Relaxed structures from a DFT study of a Si dangling bond (backed by three O) near the interface of SiO2 on Si(110)

They can include metastable forms and reference structures, such as a clean host or a free molecule. Learned potentials proposed many of the starting structures, and made any amorphous part.

A reaction's end (H7O73Si152, net moment 1 μB), relaxed in HSE06:
232
Lattice="10.8886 0 0 0 11.5491 0 -0.1241 0.8352 31.0585" pbc="T T T"
Si 1.534 4.087 0.553
Si 1.519 0.313 0.652
Si 7.936 2.169 0.68
Si 2.875 6.037 0.711
Si 7.961 6.094 0.66
Si 1.456 7.895 0.692
Si 2.738 9.866 0.743
Si 2.922 2.196 0.798
Si 8.068 9.932 0.824
Si 6.633 0.218 0.86
Si 6.681 4.141 0.881
Si 6.682 8.041 0.875
Si 0.033 4.116 2.446
Si 0.017 0.295 2.516
Si 9.512 2.2 2.471
Si 9.525 6.041 2.465
Si 0 7.958 2.561
Si 9.546 9.906 2.634
Si 4.079 6.041 2.726
Si 4.002 9.885 2.726
Si 5.354 0.249 2.789
Si 4.069 2.21 2.813
Si 5.41 4.125 2.811
Si 5.386 7.996 2.796
Si 1.299 0.281 4.522
Si 8.191 2.195 4.475
Si 1.292 4.128 4.482
Si 8.196 6.042 4.47
Si 1.302 7.964 4.541
Si 6.827 0.269 4.594
Si 2.64 2.207 4.629
Si 6.846 4.122 4.62
Si 2.656 6.044 4.574
Si 6.837 7.969 4.612
Si 2.638 9.897 4.602
Si 8.188 9.898 4.569
Si 9.506 2.195 6.433
Si 10.854 4.125 6.431
Si 9.503 6.05 6.435
Si 5.427 0.275 6.487
Si 10.859 0.274 6.465
Si 4.062 2.202 6.5
Si 5.435 4.123 6.5
Si 4.062 6.042 6.469
Si 5.429 7.968 6.499
Si 10.859 7.968 6.478
Si 4.061 9.896 6.482
Si 9.513 9.896 6.499
Si 1.35 0.271 8.381
Si 6.777 0.272 8.407
Si 2.704 2.2 8.409
Si 8.137 2.197 8.358
Si 1.342 4.123 8.355
Si 6.78 4.122 8.416
Si 2.708 6.045 8.39
Si 8.134 6.05 8.36
Si 1.351 7.969 8.39
Si 6.774 7.971 8.425
Si 2.71 9.895 8.41
Si 8.134 9.895 8.403
Si 4.058 2.197 10.328
Si 9.507 2.195 10.273
Si -0.027 4.126 10.273
Si 5.418 4.122 10.33
Si 4.062 6.048 10.314
Si 9.504 6.052 10.273
Si -0.015 7.971 10.312
Si 4.06 9.894 10.342
Si 9.512 9.892 10.307
Si -0.021 11.818 10.299
Si 5.417 11.82 10.324
Si 5.421 7.973 10.351
Si 2.677 2.196 12.227
Si 8.142 2.192 12.191
Si 1.331 4.13 12.198
Si 6.79 4.124 12.235
Si 2.697 6.051 12.224
Si 8.146 6.053 12.196
Si 1.337 7.974 12.249
Si 8.159 9.893 12.229
Si 1.331 11.812 12.23
Si 6.791 11.808 12.227
Si 6.788 7.981 12.273
Si 2.698 9.897 12.266
Si 4.07 2.179 14.114
Si 9.522 2.189 14.086
Si -0.028 4.122 14.115
Si 5.409 4.11 14.142
Si 4.084 6.067 14.124
Si 9.501 6.059 14.11
Si 5.417 11.818 14.136
Si -0.02 7.973 14.181
Si 5.417 7.993 14.203
Si 4.038 9.9 14.214
Si 9.5 9.887 14.161
Si -0.023 11.812 14.155
Si 1.463 4.102 15.937
Si 8.207 2.196 16.011
Si 6.787 4.091 16.039
Si 2.716 6.063 16.016
Si 8.067 6.053 15.967
Si 8.075 9.902 16.038
Si 6.782 11.85 16.042
Si 2.773 2.16 16.053
Si 1.299 7.963 16.144
Si 1.325 11.845 16.092
Si 6.701 7.987 16.187
Si 2.665 9.894 16.161
Si 0.17 4.192 17.828
Si 9.498 5.937 17.78
Si 9.635 2.328 17.903
Si 9.415 9.962 17.938
Si 4.126 2.179 17.991
Si 5.464 4.104 17.993
Si 4.032 5.974 17.952
Si 10.674 7.96 17.986
Si -0.05 11.821 18.023
Si 5.452 11.788 17.981
Si 3.978 9.975 18.149
Si 5.272 7.936 18.154
O 8.598 2.76 19.111
O 8.588 5.51 19.093
H 3.223 2.19 19.178
O 0.986 4.34 19.266
O 3.095 5.919 19.298
O 8.529 10.086 19.327
O 6.417 11.685 19.309
O 6.379 4.124 19.371
O 0.852 11.616 19.385
O 3.119 10.301 19.53
O 6.063 7.665 19.593
Si 7.964 4.137 19.685
Si 1.893 5.323 20.184
Si 7.426 10.835 20.232
Si 0.279 7.921 20.27
Si 1.755 10.668 20.341
O 1.053 9.269 20.725
O 1.04 6.566 20.757
H 9.848 7.938 20.926
Si 6.098 8.182 21.118
O 6.667 9.693 21.086
O 8.317 4.13 21.235
O 8.08 11.879 21.271
O 2.473 4.495 21.429
O 1.925 11.459 21.73
O 4.621 8.238 21.791
O 6.96 7.205 22.099
O 3.081 2.089 22.341
O 4.929 3.964 22.309
Si 3.337 3.676 22.488
O 6.605 2.009 22.74
Si 8.724 4.601 22.702
Si 7.706 0.835 22.76
O 9.171 6.163 22.786
Si 2.071 0.977 22.932
O 9.96 3.734 23.244
Si 6.066 3.407 23.332
Si 8.086 7.262 23.281
O 0.715 1.705 23.431
Si 4.443 8.351 23.396
O 8.408 8.853 23.444
O 9.057 1.283 23.489
O 7.348 4.374 23.547
O 7.043 11.167 23.56
O 3.203 9.289 23.771
Si 10.208 2.3 23.953
O 2.913 4.047 24.015
O 4.11 6.878 23.997
O 5.816 8.938 24.037
Si 7.232 9.715 24.189
O 2.686 11.783 24.236
H 0.396 9.213 24.62
O 0.802 10.078 24.656
O 5.314 3.286 24.769
O 7.833 6.835 24.844
Si 2.4 10.279 24.767
H 7.389 1.98 25.321
Si 3.872 3.794 25.303
Si 3.585 6.691 25.52
H 7.069 1.366 25.606
O 10.097 2.533 25.563
O 1.984 6.955 25.619
O 7.611 9.907 25.75
O 10.282 7.147 25.945
O 9.061 4.878 26.148
O 3.973 5.221 26.064
Si 8.803 6.471 26.093
O 3.255 2.675 26.274
O 2.912 10.045 26.292
O 4.339 7.818 26.381
Si 0.81 7.04 26.725
Si 9.485 3.441 26.756
Si 6.787 10.845 26.807
O 5.351 10.186 27.044
Si 4.068 9.244 27.089
O 8.12 7.037 27.44
O 8.186 2.81 27.492
O 1.411 1.303 27.612
Si 2.684 2.285 27.722
O 0.918 5.784 27.704
O 1.03 8.321 27.67
O 10.543 3.595 27.972
O 7.525 10.855 28.246
O 9.906 12.019 28.39
O 2.226 3.641 28.483
O 9.725 9.422 28.54
O 3.797 1.509 28.604
Si 0.845 4.468 28.608
O 3.832 8.857 28.647
Si 7.492 3.372 28.837
O 7.403 4.965 28.761
Si 7.417 6.561 28.808
Si 0.583 12.116 28.782
O 5.972 2.856 28.917
O 5.902 7.132 28.885
Si 0.401 9.178 28.868
O 1.154 10.609 28.945
Si 8.97 10.801 28.916
Si 4.826 2.066 29.715
Si 4.752 7.976 29.654
O 8.287 7.008 30.111
O 0.713 1.319 30.209
O 8.339 2.94 30.159
O 0.602 4.846 30.161
O 0.532 8.493 30.32
O 3.769 6.978 30.466
O 8.855 10.883 30.518
O 5.531 0.898 30.579
O 4 3.024 30.721
O 5.507 8.983 30.664
H 3.558 10.71 30.663
H 5.594 5.018 30.812

A reaction's end (H7O73Si152, net moment 1 μB), relaxed in HSE06:
232
Lattice="10.8886 0 0 0 11.5491 0 -0.1241 0.8352 31.0585" pbc="T T T"
Si 1.518 0.31 0.649
Si 1.532 4.086 0.552
Si 7.936 2.163 0.672
Si 2.873 6.037 0.706
Si 7.962 6.087 0.661
Si 1.451 7.893 0.691
Si 2.736 9.863 0.74
Si 2.919 2.195 0.796
Si 8.066 9.928 0.822
Si 6.631 0.215 0.859
Si 6.681 4.135 0.879
Si 6.684 8.036 0.874
Si 0.033 4.113 2.447
Si 0.017 0.293 2.514
Si 9.512 2.197 2.466
Si 9.525 6.038 2.465
Si -0.001 7.955 2.562
Si 9.546 9.904 2.631
Si 4.077 6.038 2.722
Si 4.001 9.882 2.723
Si 5.352 0.247 2.789
Si 4.066 2.207 2.812
Si 5.409 4.121 2.809
Si 5.385 7.992 2.794
Si 1.299 0.279 4.521
Si 8.19 2.193 4.471
Si 1.292 4.125 4.483
Si 8.195 6.04 4.469
Si 1.302 7.962 4.541
Si 6.827 0.267 4.593
Si 2.639 2.205 4.63
Si 6.845 4.12 4.617
Si 2.656 6.042 4.572
Si 6.836 7.967 4.611
Si 2.638 9.895 4.6
Si 8.188 9.896 4.566
Si 9.505 2.194 6.431
Si 10.853 4.124 6.431
Si 9.503 6.048 6.435
Si 5.428 0.274 6.487
Si 10.859 0.272 6.464
Si 4.062 2.201 6.499
Si 5.435 4.121 6.499
Si 4.063 6.041 6.468
Si 5.429 7.967 6.498
Si 10.859 7.966 6.478
Si 4.061 9.895 6.481
Si 9.512 9.894 6.497
Si 1.35 0.271 8.38
Si 6.777 0.272 8.407
Si 2.705 2.199 8.409
Si 8.138 2.196 8.357
Si 1.342 4.122 8.355
Si 6.781 4.122 8.415
Si 2.709 6.044 8.389
Si 8.134 6.049 8.36
Si 1.351 7.968 8.39
Si 6.774 7.971 8.425
Si 2.711 9.894 8.41
Si 8.134 9.895 8.402
Si 4.059 2.197 10.328
Si 9.508 2.194 10.273
Si -0.026 4.125 10.274
Si 5.419 4.122 10.33
Si 4.063 6.048 10.314
Si 9.505 6.052 10.273
Si -0.014 7.971 10.313
Si 4.061 9.894 10.342
Si 9.512 9.892 10.307
Si -0.02 11.818 10.299
Si 5.418 11.82 10.324
Si 5.422 7.973 10.351
Si 2.679 2.196 12.228
Si 8.143 2.192 12.192
Si 1.332 4.13 12.199
Si 6.791 4.124 12.235
Si 2.699 6.051 12.225
Si 8.148 6.053 12.197
Si 8.16 9.893 12.23
Si 1.332 11.812 12.23
Si 6.792 11.808 12.228
Si 1.338 7.974 12.25
Si 6.789 7.981 12.273
Si 2.7 9.897 12.266
Si 4.071 2.18 14.115
Si 9.524 2.189 14.088
Si -0.026 4.122 14.117
Si 5.41 4.111 14.142
Si 4.085 6.068 14.126
Si 9.503 6.059 14.11
Si 5.419 11.819 14.137
Si -0.018 7.974 14.182
Si 5.419 7.993 14.204
Si 4.039 9.901 14.215
Si 9.501 9.887 14.162
Si -0.022 11.812 14.156
Si 1.465 4.103 15.939
Si 8.209 2.197 16.013
Si 6.789 4.092 16.039
Si 2.718 6.064 16.019
Si 8.07 6.054 15.967
Si 8.077 9.903 16.04
Si 6.784 11.851 16.043
Si 2.774 2.161 16.054
Si 1.301 7.965 16.146
Si 1.327 11.846 16.093
Si 6.703 7.987 16.188
Si 2.668 9.896 16.163
Si 0.172 4.193 17.832
Si 9.501 5.938 17.78
Si 9.637 2.329 17.907
Si 9.416 9.963 17.94
Si 4.128 2.18 17.992
Si 5.466 4.105 17.994
Si 4.035 5.974 17.956
Si 10.676 7.961 17.988
Si -0.048 11.822 18.024
Si 5.456 11.791 17.984
Si 5.275 7.937 18.157
Si 3.982 9.976 18.151
O 8.603 2.763 19.117
O 8.588 5.513 19.092
H 3.225 2.191 19.18
O 0.989 4.34 19.269
O 3.1 5.914 19.304
O 8.532 10.089 19.33
O 6.423 11.693 19.31
O 6.381 4.124 19.372
O 0.854 11.616 19.384
O 3.122 10.303 19.531
O 6.066 7.669 19.595
Si 7.966 4.141 19.687
Si 1.896 5.321 20.189
Si 7.43 10.84 20.235
Si 0.282 7.921 20.272
Si 1.757 10.669 20.341
O 1.057 9.269 20.725
O 1.043 6.567 20.758
H 9.853 7.938 20.93
Si 6.1 8.187 21.12
O 6.666 9.699 21.086
O 8.318 4.141 21.237
O 8.086 11.882 21.276
O 2.472 4.495 21.436
O 1.925 11.46 21.729
O 4.623 8.24 21.793
O 6.966 7.214 22.101
O 3.08 2.088 22.349
O 4.928 3.964 22.32
Si 3.336 3.674 22.496
O 6.618 2.022 22.738
Si 8.718 4.611 22.706
Si 7.707 0.837 22.764
O 9.174 6.171 22.794
Si 2.066 0.976 22.933
Si 6.07 3.412 23.341
O 9.943 3.729 23.25
Si 8.088 7.272 23.287
O 0.708 1.708 23.423
Si 4.442 8.352 23.397
O 9.054 1.268 23.513
O 7.336 4.399 23.544
O 8.405 8.864 23.454
O 7.024 11.177 23.557
O 3.2 9.29 23.769
Si 10.204 2.297 23.958
O 2.916 4.045 24.025
O 4.11 6.879 23.999
O 5.813 8.942 24.04
Si 7.224 9.727 24.192
O 2.672 11.78 24.241
H 0.387 9.204 24.636
O 0.794 10.069 24.651
O 5.317 3.271 24.779
O 7.835 6.843 24.849
Si 2.391 10.273 24.767
H 7.4 2.103 25.317
Si 3.877 3.791 25.311
Si 3.595 6.692 25.525
O 10.113 2.531 25.568
O 1.992 6.95 25.633
O 7.595 9.945 25.747
O 10.287 7.14 25.943
O 9.057 4.874 26.143
O 3.988 5.221 26.066
Si 8.805 6.469 26.093
O 3.256 2.677 26.285
O 2.9 10.033 26.291
H 6.623 12.242 26.316
O 4.351 7.823 26.379
Si 0.812 7.033 26.73
Si 9.479 3.437 26.752
Si 6.773 10.87 26.805
O 5.338 10.213 27.027
Si 4.073 9.25 27.084
O 8.126 7.033 27.443
O 8.172 2.796 27.475
O 1.405 1.296 27.61
Si 2.676 2.28 27.727
O 0.911 5.774 27.705
O 1.022 8.312 27.678
O 10.522 3.593 27.98
O 7.52 10.873 28.234
O 9.901 12.018 28.387
O 2.211 3.632 28.491
O 9.714 9.422 28.535
O 3.787 1.503 28.612
Si 0.83 4.461 28.613
O 3.843 8.861 28.642
O 7.402 4.955 28.749
Si 7.484 3.362 28.826
Si 7.418 6.552 28.806
Si 0.577 12.111 28.781
O 5.964 2.849 28.908
O 5.904 7.125 28.884
Si 0.389 9.174 28.869
O 1.145 10.604 28.946
Si 8.959 10.803 28.908
Si 4.821 2.063 29.716
Si 4.755 7.974 29.65
O 8.331 2.93 30.148
O 8.287 6.994 30.111
O 0.708 1.316 30.208
O 0.59 4.843 30.165
O 0.517 8.494 30.325
O 3.767 6.979 30.46
O 8.843 10.881 30.511
O 5.528 0.896 30.578
O 4.001 3.025 30.722
O 5.511 8.978 30.662
H 3.556 10.703 30.66
H 5.596 5.017 30.809
